Relaxed surfaces of Tm3TaPt12 (P4/mmm)

Miller indices refer to the conventional cell with roughly a = 4.1 Å, c = 16.3 Å. A slab's termination, or an adsorbate's site, needn't be the most stable one. Unless it was free, the lattice is the bulk crystal's, which may come from another functional.

A (114) slab (48 Pt, 4 Ta and 12 Tm atoms), relaxed in RPBE:
64
Lattice="5.7872 0 0 0 20.0626 0 0 0 22.5602" pbc="T T F"
Tm 0 0.044 7.616
Tm 0 9.98 7.636
Tm 2.894 15.055 7.619
Pt 0 15.024 7.745
Pt 1.458 17.6 7.718
Pt 4.33 17.6 7.718
Pt 2.894 0.061 7.773
Pt 1.449 2.68 7.817
Pt 4.338 2.68 7.817
Pt 0 4.997 7.812
Pt 1.508 7.387 7.767
Pt 4.28 7.387 7.767
Pt 2.894 9.913 7.765
Pt 1.427 12.516 7.775
Pt 4.36 12.516 7.775
Ta 2.894 5.067 8.006
Ta 0 3.353 9.979
Tm 2.894 18.401 10.001
Pt 0 18.494 10.05
Pt 1.432 0.971 10.116
Pt 4.355 0.971 10.116
Pt 1.433 5.74 10.137
Pt 4.354 5.74 10.137
Pt 0 8.324 10.077
Tm 2.894 8.333 10.104
Pt 1.434 10.831 10.086
Pt 4.353 10.831 10.086
Tm 0 13.38 10.088
Pt 2.894 13.403 10.083
Pt 1.456 15.906 10.069
Pt 4.331 15.906 10.069
Pt 2.894 3.342 10.166
Pt 0 1.696 12.395
Pt 1.461 4.067 12.444
Pt 4.326 4.067 12.444
Pt 1.46 19.361 12.424
Pt 4.327 19.361 12.424
Pt 2.894 6.607 12.511
Pt 1.438 9.195 12.491
Pt 4.349 9.195 12.491
Pt 0 11.697 12.477
Tm 2.894 11.721 12.472
Pt 1.46 14.27 12.474
Pt 4.328 14.27 12.474
Tm 0 16.768 12.456
Pt 2.894 16.777 12.483
Ta 2.894 1.685 12.581
Tm 0 6.7 12.559
Ta 0 20.033 14.554
Pt 2.894 0.041 14.748
Pt 1.445 2.358 14.743
Pt 4.343 2.358 14.743
Pt 0 4.977 14.787
Pt 1.436 7.501 14.842
Pt 4.351 7.501 14.842
Pt 2.894 10.076 14.816
Pt 1.467 12.585 14.786
Pt 4.321 12.585 14.786
Pt 0 15.188 14.796
Pt 1.386 17.713 14.794
Pt 4.401 17.713 14.794
Tm 2.894 4.994 14.945
Tm 0 10.046 14.941
Tm 2.894 15.121 14.924

A (114) slab with O added as an adsorbate (1 O, 96 Pt, 8 Ta and 24 Tm atoms), relaxed in RPBE with the first 64 atoms held:
129
Lattice="11.5744 0 0 0 20.0626 0 0 0 22.5602" pbc="T T F"
Tm 0 0.044 6.366
Tm 5.787 0.044 6.366
Tm 0 9.98 6.386
Tm 5.787 9.98 6.386
Tm 2.894 15.055 6.369
Tm 8.681 15.055 6.369
Pt 2.894 0.061 6.523
Pt 8.681 0.061 6.523
Pt 1.508 7.387 6.517
Pt 4.28 7.387 6.517
Pt 7.295 7.387 6.517
Pt 10.067 7.387 6.517
Pt 2.894 9.913 6.515
Pt 8.681 9.913 6.515
Pt 1.427 12.516 6.525
Pt 4.36 12.516 6.525
Pt 7.214 12.516 6.525
Pt 10.148 12.516 6.525
Pt 0 15.024 6.495
Pt 5.787 15.024 6.495
Pt 1.458 17.6 6.468
Pt 4.33 17.6 6.468
Pt 7.245 17.6 6.468
Pt 10.117 17.6 6.468
Pt 1.449 2.68 6.567
Pt 4.338 2.68 6.567
Pt 7.236 2.68 6.567
Pt 10.126 2.68 6.567
Pt 0 4.997 6.562
Pt 5.787 4.997 6.562
Ta 2.894 5.067 6.756
Ta 8.681 5.067 6.756
Ta 0 3.353 8.729
Ta 5.787 3.353 8.729
Pt 0 8.324 8.827
Pt 5.787 8.324 8.827
Pt 1.434 10.831 8.836
Pt 4.353 10.831 8.836
Pt 7.221 10.831 8.836
Pt 10.14 10.831 8.836
Tm 0 13.38 8.838
Pt 2.894 13.403 8.833
Tm 5.787 13.38 8.838
Pt 8.681 13.403 8.833
Pt 1.456 15.906 8.819
Pt 4.331 15.906 8.819
Pt 7.243 15.906 8.819
Pt 10.119 15.906 8.819
Tm 2.894 18.401 8.751
Tm 8.681 18.401 8.751
Pt 0 18.494 8.8
Pt 5.787 18.494 8.8
Pt 1.432 0.971 8.866
Pt 4.355 0.971 8.866
Pt 7.219 0.971 8.866
Pt 10.142 0.971 8.866
Pt 2.894 3.342 8.916
Pt 8.681 3.342 8.916
Pt 1.433 5.74 8.887
Pt 4.354 5.74 8.887
Pt 7.22 5.74 8.887
Pt 10.141 5.74 8.887
Tm 2.894 8.333 8.854
Tm 8.681 8.333 8.854
Pt 0 1.692 11.139
Pt 5.787 1.712 11.108
Pt 1.458 4.067 11.186
Pt 4.325 4.078 11.194
Pt 7.249 4.078 11.194
Pt 10.117 4.067 11.186
Pt 1.436 9.194 11.243
Pt 4.351 9.2 11.243
Pt 7.224 9.2 11.243
Pt 10.138 9.194 11.243
Pt 0 11.697 11.231
Tm 2.892 11.717 11.224
Pt 5.787 11.701 11.229
Tm 8.683 11.717 11.224
Pt 1.46 14.265 11.226
Pt 4.321 14.266 11.221
Pt 7.254 14.266 11.221
Pt 10.114 14.265 11.226
Tm 0 16.764 11.197
Pt 2.89 16.776 11.226
Tm 5.787 16.774 11.182
Pt 8.685 16.776 11.226
Pt 1.464 19.354 11.168
Pt 4.343 19.37 11.172
Pt 7.231 19.37 11.172
Pt 10.11 19.355 11.168
Ta 2.915 1.667 11.31
Ta 8.659 1.667 11.31
Pt 2.893 6.612 11.26
Pt 8.682 6.612 11.26
Tm 0 6.697 11.31
Tm 5.787 6.707 11.306
Ta 0 20.038 13.301
Pt 2.878 0.041 13.475
Pt 8.696 0.041 13.475
Pt 1.442 2.364 13.474
Pt 4.327 2.375 13.462
Pt 7.248 2.375 13.462
Pt 10.132 2.364 13.474
Pt 0 4.972 13.533
Pt 5.787 4.986 13.524
Pt 1.466 12.58 13.539
Pt 4.319 12.584 13.537
Pt 7.255 12.584 13.537
Pt 10.108 12.579 13.539
Pt 0 15.184 13.541
Pt 5.787 15.16 13.517
Pt 1.385 17.706 13.528
Pt 4.381 17.684 13.496
Pt 7.193 17.684 13.496
Pt 10.189 17.707 13.528
Pt 1.435 7.503 13.594
Pt 4.349 7.504 13.591
Pt 7.225 7.504 13.591
Pt 10.139 7.503 13.594
Pt 2.894 10.074 13.57
Pt 8.68 10.074 13.57
Tm 2.892 4.994 13.695
Tm 8.682 4.994 13.695
Tm 0 10.046 13.699
Tm 5.787 10.047 13.697
Tm 2.889 15.113 13.684
Tm 8.686 15.113 13.684
Ta 5.787 20.058 13.899
O 5.788 20.036 15.635

A (114) slab (96 Pt, 8 Ta and 24 Tm atoms), relaxed in RPBE with the first 64 atoms held:
128
Lattice="11.5744 0 0 0 20.0626 0 0 0 22.5602" pbc="T T F"
Tm 0 0.044 6.366
Tm 5.787 0.044 6.366
Tm 0 9.98 6.386
Tm 5.787 9.98 6.386
Tm 2.894 15.055 6.369
Tm 8.681 15.055 6.369
Pt 2.894 0.061 6.523
Pt 8.681 0.061 6.523
Pt 1.508 7.387 6.517
Pt 4.28 7.387 6.517
Pt 7.295 7.387 6.517
Pt 10.067 7.387 6.517
Pt 2.894 9.913 6.515
Pt 8.681 9.913 6.515
Pt 1.427 12.516 6.525
Pt 4.36 12.516 6.525
Pt 7.214 12.516 6.525
Pt 10.148 12.516 6.525
Pt 0 15.024 6.495
Pt 5.787 15.024 6.495
Pt 1.458 17.6 6.468
Pt 4.33 17.6 6.468
Pt 7.245 17.6 6.468
Pt 10.117 17.6 6.468
Pt 1.449 2.68 6.567
Pt 4.338 2.68 6.567
Pt 7.236 2.68 6.567
Pt 10.126 2.68 6.567
Pt 0 4.997 6.562
Pt 5.787 4.997 6.562
Ta 2.894 5.067 6.756
Ta 8.681 5.067 6.756
Ta 0 3.353 8.729
Ta 5.787 3.353 8.729
Pt 0 8.324 8.827
Pt 5.787 8.324 8.827
Pt 1.434 10.831 8.836
Pt 4.353 10.831 8.836
Pt 7.221 10.831 8.836
Pt 10.14 10.831 8.836
Tm 0 13.38 8.838
Pt 2.894 13.403 8.833
Tm 5.787 13.38 8.838
Pt 8.681 13.403 8.833
Pt 1.456 15.906 8.819
Pt 4.331 15.906 8.819
Pt 7.243 15.906 8.819
Pt 10.119 15.906 8.819
Tm 2.894 18.401 8.751
Tm 8.681 18.401 8.751
Pt 0 18.494 8.8
Pt 5.787 18.494 8.8
Pt 1.432 0.971 8.866
Pt 4.355 0.971 8.866
Pt 7.219 0.971 8.866
Pt 10.142 0.971 8.866
Pt 2.894 3.342 8.916
Pt 8.681 3.342 8.916
Pt 1.433 5.74 8.887
Pt 4.354 5.74 8.887
Pt 7.22 5.74 8.887
Pt 10.141 5.74 8.887
Tm 2.894 8.333 8.854
Tm 8.681 8.333 8.854
Pt 0 1.697 11.146
Pt 5.787 1.697 11.145
Pt 1.461 4.067 11.194
Pt 4.326 4.067 11.194
Pt 7.249 4.067 11.194
Pt 10.114 4.068 11.194
Pt 1.437 9.196 11.243
Pt 4.35 9.196 11.243
Pt 7.224 9.196 11.243
Pt 10.137 9.196 11.243
Pt 0 11.7 11.23
Tm 2.894 11.722 11.227
Pt 5.787 11.7 11.23
Tm 8.681 11.722 11.227
Pt 1.46 14.271 11.226
Pt 4.327 14.271 11.226
Pt 7.247 14.271 11.226
Pt 10.114 14.271 11.226
Tm 0 16.769 11.207
Pt 2.894 16.775 11.233
Tm 5.787 16.769 11.206
Pt 8.681 16.775 11.233
Pt 1.461 19.361 11.171
Pt 4.326 19.361 11.171
Pt 7.249 19.361 11.171
Pt 10.113 19.361 11.171
Ta 2.893 1.683 11.333
Ta 8.681 1.683 11.333
Pt 2.894 6.608 11.259
Pt 8.681 6.608 11.259
Tm 0 6.7 11.311
Tm 5.787 6.699 11.31
Ta 0 20.033 13.303
Ta 5.787 20.034 13.302
Pt 2.893 0.037 13.498
Pt 8.681 0.037 13.498
Pt 1.446 2.358 13.494
Pt 4.341 2.357 13.493
Pt 7.233 2.357 13.493
Pt 10.128 2.358 13.494
Pt 0 4.977 13.537
Pt 5.787 4.977 13.537
Pt 1.466 12.585 13.538
Pt 4.322 12.585 13.539
Pt 7.253 12.585 13.539
Pt 10.108 12.585 13.538
Pt 0 15.188 13.547
Pt 5.787 15.189 13.547
Pt 1.386 17.714 13.543
Pt 4.401 17.713 13.542
Pt 7.173 17.714 13.542
Pt 10.188 17.713 13.543
Pt 1.437 7.503 13.593
Pt 4.35 7.502 13.593
Pt 7.224 7.502 13.593
Pt 10.137 7.503 13.593
Pt 2.894 10.076 13.569
Pt 8.68 10.076 13.569
Tm 2.894 4.997 13.692
Tm 8.681 4.997 13.692
Tm 0 10.048 13.694
Tm 5.787 10.047 13.695
Tm 2.894 15.117 13.678
Tm 8.68 15.117 13.678

A (114) slab with CO added as an adsorbate (1 C, 1 O, 96 Pt, 8 Ta and 24 Tm atoms), relaxed in RPBE with the first 64 atoms held:
130
Lattice="11.5744 0 0 0 20.0626 0 0 0 22.5602" pbc="T T F"
Tm 0 0.044 6.366
Tm 5.787 0.044 6.366
Tm 0 9.98 6.386
Tm 5.787 9.98 6.386
Tm 2.894 15.055 6.369
Tm 8.681 15.055 6.369
Pt 2.894 0.061 6.523
Pt 8.681 0.061 6.523
Pt 1.508 7.387 6.517
Pt 4.28 7.387 6.517
Pt 7.295 7.387 6.517
Pt 10.067 7.387 6.517
Pt 2.894 9.913 6.515
Pt 8.681 9.913 6.515
Pt 1.427 12.516 6.525
Pt 4.36 12.516 6.525
Pt 7.214 12.516 6.525
Pt 10.148 12.516 6.525
Pt 0 15.024 6.495
Pt 5.787 15.024 6.495
Pt 1.458 17.6 6.468
Pt 4.33 17.6 6.468
Pt 7.245 17.6 6.468
Pt 10.117 17.6 6.468
Pt 1.449 2.68 6.567
Pt 4.338 2.68 6.567
Pt 7.236 2.68 6.567
Pt 10.126 2.68 6.567
Pt 0 4.997 6.562
Pt 5.787 4.997 6.562
Ta 2.894 5.067 6.756
Ta 8.681 5.067 6.756
Ta 0 3.353 8.729
Ta 5.787 3.353 8.729
Pt 0 8.324 8.827
Pt 5.787 8.324 8.827
Pt 1.434 10.831 8.836
Pt 4.353 10.831 8.836
Pt 7.221 10.831 8.836
Pt 10.14 10.831 8.836
Tm 0 13.38 8.838
Pt 2.894 13.403 8.833
Tm 5.787 13.38 8.838
Pt 8.681 13.403 8.833
Pt 1.456 15.906 8.819
Pt 4.331 15.906 8.819
Pt 7.243 15.906 8.819
Pt 10.119 15.906 8.819
Tm 2.894 18.401 8.751
Tm 8.681 18.401 8.751
Pt 0 18.494 8.8
Pt 5.787 18.494 8.8
Pt 1.432 0.971 8.866
Pt 4.355 0.971 8.866
Pt 7.219 0.971 8.866
Pt 10.142 0.971 8.866
Pt 2.894 3.342 8.916
Pt 8.681 3.342 8.916
Pt 1.433 5.74 8.887
Pt 4.354 5.74 8.887
Pt 7.22 5.74 8.887
Pt 10.141 5.74 8.887
Tm 2.894 8.333 8.854
Tm 8.681 8.333 8.854
Pt 0 1.695 11.145
Pt 5.787 1.695 11.145
Pt 1.46 4.064 11.193
Pt 4.327 4.064 11.193
Pt 7.248 4.065 11.193
Pt 10.114 4.065 11.193
Pt 1.435 9.195 11.24
Pt 4.352 9.195 11.24
Pt 7.223 9.202 11.239
Pt 10.138 9.202 11.239
Tm 2.894 11.714 11.244
Tm 8.681 11.726 11.221
Pt 1.463 14.256 11.236
Pt 4.324 14.256 11.236
Pt 7.245 14.273 11.232
Pt 10.116 14.273 11.232
Tm 0 16.767 11.206
Pt 2.894 16.773 11.223
Tm 5.787 16.767 11.206
Pt 8.681 16.78 11.234
Pt 1.46 19.36 11.172
Pt 4.327 19.36 11.172
Pt 7.248 19.36 11.171
Pt 10.114 19.36 11.171
Ta 2.894 1.684 11.334
Ta 8.681 1.684 11.332
Pt 2.894 6.599 11.258
Pt 8.681 6.605 11.257
Tm -0.001 6.699 11.305
Tm 5.788 6.699 11.305
Pt 0.026 11.703 11.263
Pt 5.761 11.703 11.263
Ta 5.79 20.038 13.303
Ta 11.571 20.038 13.303
Pt 2.894 0.039 13.499
Pt 8.681 0.04 13.497
Pt 1.444 2.357 13.495
Pt 4.343 2.357 13.495
Pt 7.233 2.358 13.494
Pt 10.129 2.358 13.494
Pt 0 4.972 13.535
Pt 5.787 4.972 13.535
Pt 7.26 12.577 13.544
Pt 10.102 12.577 13.544
Pt 1.383 17.721 13.547
Pt 4.404 17.721 13.547
Pt 7.174 17.719 13.546
Pt 10.188 17.719 13.546
Pt 1.429 7.474 13.592
Pt 4.359 7.474 13.592
Pt 7.228 7.491 13.588
Pt 10.134 7.491 13.588
Pt 2.894 9.983 13.558
Pt 8.681 10.068 13.56
Pt 1.443 12.586 13.639
Pt 4.344 12.586 13.639
Tm 2.894 15.192 13.637
Pt 5.79 15.208 13.554
Pt 11.572 15.208 13.554
Tm 2.894 4.984 13.698
Tm 8.681 4.988 13.692
Tm 5.803 10.014 13.692
Tm 11.559 10.014 13.692
Tm 8.681 15.119 13.68
C 2.894 12.544 15.068
O 2.894 12.526 16.261

A (114) slab with CO added as an adsorbate (1 C, 1 O, 96 Pt, 8 Ta and 24 Tm atoms), relaxed in RPBE with the first 64 atoms held:
130
Lattice="11.5744 0 0 0 20.0626 0 0 0 22.5602" pbc="T T F"
Tm 0 0.044 6.366
Tm 5.787 0.044 6.366
Tm 0 9.98 6.386
Tm 5.787 9.98 6.386
Tm 2.894 15.055 6.369
Tm 8.681 15.055 6.369
Pt 2.894 0.061 6.523
Pt 8.681 0.061 6.523
Pt 1.508 7.387 6.517
Pt 4.28 7.387 6.517
Pt 7.295 7.387 6.517
Pt 10.067 7.387 6.517
Pt 2.894 9.913 6.515
Pt 8.681 9.913 6.515
Pt 1.427 12.516 6.525
Pt 4.36 12.516 6.525
Pt 7.214 12.516 6.525
Pt 10.148 12.516 6.525
Pt 0 15.024 6.495
Pt 5.787 15.024 6.495
Pt 1.458 17.6 6.468
Pt 4.33 17.6 6.468
Pt 7.245 17.6 6.468
Pt 10.117 17.6 6.468
Pt 1.449 2.68 6.567
Pt 4.338 2.68 6.567
Pt 7.236 2.68 6.567
Pt 10.126 2.68 6.567
Pt 0 4.997 6.562
Pt 5.787 4.997 6.562
Ta 2.894 5.067 6.756
Ta 8.681 5.067 6.756
Ta 0 3.353 8.729
Ta 5.787 3.353 8.729
Pt 0 8.324 8.827
Pt 5.787 8.324 8.827
Pt 1.434 10.831 8.836
Pt 4.353 10.831 8.836
Pt 7.221 10.831 8.836
Pt 10.14 10.831 8.836
Tm 0 13.38 8.838
Pt 2.894 13.403 8.833
Tm 5.787 13.38 8.838
Pt 8.681 13.403 8.833
Pt 1.456 15.906 8.819
Pt 4.331 15.906 8.819
Pt 7.243 15.906 8.819
Pt 10.119 15.906 8.819
Tm 2.894 18.401 8.751
Tm 8.681 18.401 8.751
Pt 0 18.494 8.8
Pt 5.787 18.494 8.8
Pt 1.432 0.971 8.866
Pt 4.355 0.971 8.866
Pt 7.219 0.971 8.866
Pt 10.142 0.971 8.866
Pt 2.894 3.342 8.916
Pt 8.681 3.342 8.916
Pt 1.433 5.74 8.887
Pt 4.354 5.74 8.887
Pt 7.22 5.74 8.887
Pt 10.141 5.74 8.887
Tm 2.894 8.333 8.854
Tm 8.681 8.333 8.854
Pt 0 1.696 11.146
Pt 5.788 1.696 11.146
Pt 1.461 4.067 11.194
Pt 4.326 4.067 11.194
Pt 7.248 4.067 11.194
Pt 10.114 4.067 11.194
Pt 7.222 9.197 11.236
Pt 10.14 9.197 11.236
Pt 0.01 11.703 11.241
Tm 2.893 11.723 11.233
Pt 5.777 11.703 11.241
Tm 8.681 11.722 11.22
Pt 1.463 14.259 11.238
Pt 4.324 14.259 11.238
Pt 7.248 14.272 11.227
Pt 10.113 14.273 11.227
Tm 0.001 16.765 11.207
Pt 2.894 16.774 11.227
Tm 5.786 16.765 11.207
Pt 8.681 16.779 11.234
Pt 1.461 19.36 11.172
Pt 4.326 19.36 11.172
Pt 7.247 19.36 11.172
Pt 10.114 19.36 11.172
Ta 2.894 1.685 11.334
Ta 8.681 1.685 11.333
Pt 2.894 6.608 11.263
Pt 8.681 6.607 11.259
Tm 0.003 6.704 11.308
Tm 5.784 6.704 11.308
Pt 1.444 9.206 11.254
Pt 4.343 9.205 11.254
Ta 5.79 20.035 13.303
Ta 11.571 20.035 13.303
Pt 2.894 0.04 13.499
Pt 8.681 0.037 13.496
Pt 1.445 2.359 13.495
Pt 4.342 2.359 13.495
Pt 7.233 2.357 13.494
Pt 10.129 2.358 13.494
Pt 0.005 4.979 13.535
Pt 5.782 4.979 13.535
Pt 7.26 12.579 13.537
Pt 10.102 12.579 13.536
Pt 1.383 17.72 13.546
Pt 4.404 17.72 13.546
Pt 7.175 17.711 13.544
Pt 10.187 17.711 13.544
Pt 1.431 7.502 13.598
Pt 4.357 7.502 13.598
Pt 7.228 7.489 13.593
Pt 10.134 7.489 13.593
Pt 2.893 10.061 13.646
Pt 8.681 10.071 13.564
Pt 1.449 12.593 13.612
Pt 4.338 12.593 13.614
Pt 0.004 15.194 13.552
Pt 5.782 15.193 13.552
Tm 2.894 4.995 13.695
Tm 8.681 4.988 13.693
Tm 5.831 10.018 13.678
Tm 11.531 10.019 13.678
Tm 8.681 15.118 13.679
Tm 2.893 15.175 13.66
C 2.901 11.749 14.935
O 2.896 11.771 16.141

A (114) slab with CO added as an adsorbate (1 C, 1 O, 96 Pt, 8 Ta and 24 Tm atoms), relaxed in RPBE with the first 64 atoms held:
130
Lattice="11.5744 0 0 0 20.0626 0 0 0 22.5602" pbc="T T F"
Tm 0 0.044 6.366
Tm 5.787 0.044 6.366
Tm 0 9.98 6.386
Tm 5.787 9.98 6.386
Tm 2.894 15.055 6.369
Tm 8.681 15.055 6.369
Pt 2.894 0.061 6.523
Pt 8.681 0.061 6.523
Pt 1.508 7.387 6.517
Pt 4.28 7.387 6.517
Pt 7.295 7.387 6.517
Pt 10.067 7.387 6.517
Pt 2.894 9.913 6.515
Pt 8.681 9.913 6.515
Pt 1.427 12.516 6.525
Pt 4.36 12.516 6.525
Pt 7.214 12.516 6.525
Pt 10.148 12.516 6.525
Pt 0 15.024 6.495
Pt 5.787 15.024 6.495
Pt 1.458 17.6 6.468
Pt 4.33 17.6 6.468
Pt 7.245 17.6 6.468
Pt 10.117 17.6 6.468
Pt 1.449 2.68 6.567
Pt 4.338 2.68 6.567
Pt 7.236 2.68 6.567
Pt 10.126 2.68 6.567
Pt 0 4.997 6.562
Pt 5.787 4.997 6.562
Ta 2.894 5.067 6.756
Ta 8.681 5.067 6.756
Ta 0 3.353 8.729
Ta 5.787 3.353 8.729
Pt 0 8.324 8.827
Pt 5.787 8.324 8.827
Pt 1.434 10.831 8.836
Pt 4.353 10.831 8.836
Pt 7.221 10.831 8.836
Pt 10.14 10.831 8.836
Tm 0 13.38 8.838
Pt 2.894 13.403 8.833
Tm 5.787 13.38 8.838
Pt 8.681 13.403 8.833
Pt 1.456 15.906 8.819
Pt 4.331 15.906 8.819
Pt 7.243 15.906 8.819
Pt 10.119 15.906 8.819
Tm 2.894 18.401 8.751
Tm 8.681 18.401 8.751
Pt 0 18.494 8.8
Pt 5.787 18.494 8.8
Pt 1.432 0.971 8.866
Pt 4.355 0.971 8.866
Pt 7.219 0.971 8.866
Pt 10.142 0.971 8.866
Pt 2.894 3.342 8.916
Pt 8.681 3.342 8.916
Pt 1.433 5.74 8.887
Pt 4.354 5.74 8.887
Pt 7.22 5.74 8.887
Pt 10.141 5.74 8.887
Tm 2.894 8.333 8.854
Tm 8.681 8.333 8.854
Pt 5.784 1.7 11.144
Pt 0.007 1.688 11.151
Pt 1.458 4.067 11.193
Pt 4.321 4.066 11.197
Pt 7.246 4.071 11.193
Pt 10.114 4.067 11.192
Pt 1.439 9.195 11.242
Pt 4.354 9.197 11.244
Pt 7.229 9.198 11.244
Pt 10.141 9.199 11.241
Pt 0.005 11.704 11.238
Tm 2.895 11.721 11.223
Pt 5.795 11.699 11.227
Tm 8.692 11.729 11.224
Pt 1.455 14.277 11.233
Pt 4.327 14.269 11.216
Pt 7.255 14.269 11.222
Pt 2.877 16.781 11.234
Tm 5.78 16.772 11.203
Pt 8.677 16.776 11.234
Tm 11.568 16.767 11.211
Pt 1.438 19.328 11.195
Pt 4.314 19.365 11.178
Pt 7.242 19.362 11.17
Pt 10.111 19.361 11.173
Ta 2.885 1.68 11.33
Ta 8.669 1.689 11.325
Pt 2.894 6.608 11.258
Pt 8.681 6.611 11.257
Tm 0 6.702 11.31
Tm 5.788 6.702 11.31
Pt 10.131 14.295 11.26
Ta 11.557 0.017 13.304
Ta 5.781 20.04 13.301
Pt 2.872 0.036 13.511
Pt 8.664 0.054 13.499
Pt 4.33 2.349 13.492
Pt 1.441 2.369 13.496
Pt 7.224 2.367 13.491
Pt 10.123 2.367 13.489
Pt 5.783 4.979 13.535
Pt 11.572 4.983 13.537
Pt 1.487 12.572 13.55
Pt 4.337 12.563 13.535
Pt 7.258 12.577 13.534
Pt 5.8 15.193 13.541
Pt 4.398 17.715 13.55
Pt 7.16 17.721 13.543
Pt 10.13 17.745 13.522
Pt 1.438 7.504 13.593
Pt 4.35 7.501 13.593
Pt 7.226 7.503 13.592
Pt 10.139 7.507 13.592
Pt 2.898 10.071 13.569
Pt 8.692 10.082 13.567
Pt 10.11 12.588 13.555
Pt 0.001 15.149 13.632
Tm 2.966 15.079 13.63
Pt 1.393 17.714 13.645
Tm 2.893 5.001 13.693
Tm 8.677 5.005 13.691
Tm 0.005 10.046 13.699
Tm 5.796 10.037 13.697
Tm 8.649 15.112 13.674
C 0.675 16.416 15.067
O 0.687 16.414 16.259

A (114) slab with CO added as an adsorbate (1 C, 1 O, 96 Pt, 8 Ta and 24 Tm atoms), relaxed in RPBE with the first 64 atoms held:
130
Lattice="11.5744 0 0 0 20.0626 0 0 0 22.5602" pbc="T T F"
Tm 0 0.044 6.366
Tm 5.787 0.044 6.366
Tm 0 9.98 6.386
Tm 5.787 9.98 6.386
Tm 2.894 15.055 6.369
Tm 8.681 15.055 6.369
Pt 2.894 0.061 6.523
Pt 8.681 0.061 6.523
Pt 1.508 7.387 6.517
Pt 4.28 7.387 6.517
Pt 7.295 7.387 6.517
Pt 10.067 7.387 6.517
Pt 2.894 9.913 6.515
Pt 8.681 9.913 6.515
Pt 1.427 12.516 6.525
Pt 4.36 12.516 6.525
Pt 7.214 12.516 6.525
Pt 10.148 12.516 6.525
Pt 0 15.024 6.495
Pt 5.787 15.024 6.495
Pt 1.458 17.6 6.468
Pt 4.33 17.6 6.468
Pt 7.245 17.6 6.468
Pt 10.117 17.6 6.468
Pt 1.449 2.68 6.567
Pt 4.338 2.68 6.567
Pt 7.236 2.68 6.567
Pt 10.126 2.68 6.567
Pt 0 4.997 6.562
Pt 5.787 4.997 6.562
Ta 2.894 5.067 6.756
Ta 8.681 5.067 6.756
Ta 0 3.353 8.729
Ta 5.787 3.353 8.729
Pt 0 8.324 8.827
Pt 5.787 8.324 8.827
Pt 1.434 10.831 8.836
Pt 4.353 10.831 8.836
Pt 7.221 10.831 8.836
Pt 10.14 10.831 8.836
Tm 0 13.38 8.838
Pt 2.894 13.403 8.833
Tm 5.787 13.38 8.838
Pt 8.681 13.403 8.833
Pt 1.456 15.906 8.819
Pt 4.331 15.906 8.819
Pt 7.243 15.906 8.819
Pt 10.119 15.906 8.819
Tm 2.894 18.401 8.751
Tm 8.681 18.401 8.751
Pt 0 18.494 8.8
Pt 5.787 18.494 8.8
Pt 1.432 0.971 8.866
Pt 4.355 0.971 8.866
Pt 7.219 0.971 8.866
Pt 10.142 0.971 8.866
Pt 2.894 3.342 8.916
Pt 8.681 3.342 8.916
Pt 1.433 5.74 8.887
Pt 4.354 5.74 8.887
Pt 7.22 5.74 8.887
Pt 10.141 5.74 8.887
Tm 2.894 8.333 8.854
Tm 8.681 8.333 8.854
Pt 5.789 1.694 11.145
Pt 11.573 1.694 11.145
Pt 1.461 4.063 11.192
Pt 4.326 4.063 11.192
Pt 7.248 4.065 11.192
Pt 10.114 4.065 11.192
Pt 7.209 9.192 11.239
Pt 10.152 9.192 11.239
Pt 0.001 11.702 11.228
Tm 2.894 11.743 11.231
Pt 5.786 11.702 11.228
Tm 8.681 11.718 11.221
Pt 1.458 14.282 11.218
Pt 4.329 14.282 11.218
Pt 7.249 14.272 11.223
Pt 10.112 14.272 11.223
Pt 2.894 16.785 11.232
Tm 5.789 16.773 11.206
Pt 8.681 16.779 11.233
Tm 11.573 16.773 11.206
Pt 1.461 19.362 11.171
Pt 4.326 19.362 11.171
Pt 7.248 19.36 11.171
Pt 10.113 19.36 11.171
Ta 2.894 1.684 11.334
Ta 8.681 1.683 11.332
Pt 2.894 6.607 11.272
Pt 8.681 6.609 11.255
Tm 0.005 6.705 11.303
Tm 5.783 6.705 11.303
Pt 1.468 9.237 11.305
Pt 4.319 9.237 11.305
Ta 5.791 20.03 13.303
Ta 11.571 20.03 13.303
Pt 2.894 0.036 13.499
Pt 8.681 0.033 13.499
Pt 1.441 2.35 13.495
Pt 4.346 2.35 13.495
Pt 7.235 2.353 13.494
Pt 10.127 2.353 13.494
Pt 5.795 4.958 13.53
Pt 11.567 4.958 13.53
Pt 1.455 12.637 13.513
Pt 4.333 12.637 13.513
Pt 7.259 12.576 13.537
Pt 10.102 12.576 13.537
Pt 5.796 15.197 13.548
Pt 11.565 15.197 13.548
Pt 1.384 17.717 13.546
Pt 4.403 17.717 13.546
Pt 7.174 17.71 13.547
Pt 10.187 17.71 13.547
Pt 1.407 7.424 13.604
Pt 4.38 7.424 13.604
Pt 7.233 7.489 13.59
Pt 10.129 7.489 13.59
Pt 8.681 10.065 13.562
Tm 2.894 4.969 13.704
Tm 8.681 4.983 13.692
Pt 2.894 9.905 13.732
Tm 5.823 10.033 13.665
Tm 11.538 10.033 13.665
Tm 2.894 15.139 13.671
Tm 8.681 15.118 13.675
C 2.894 10.255 15.564
O 2.894 10.446 16.713
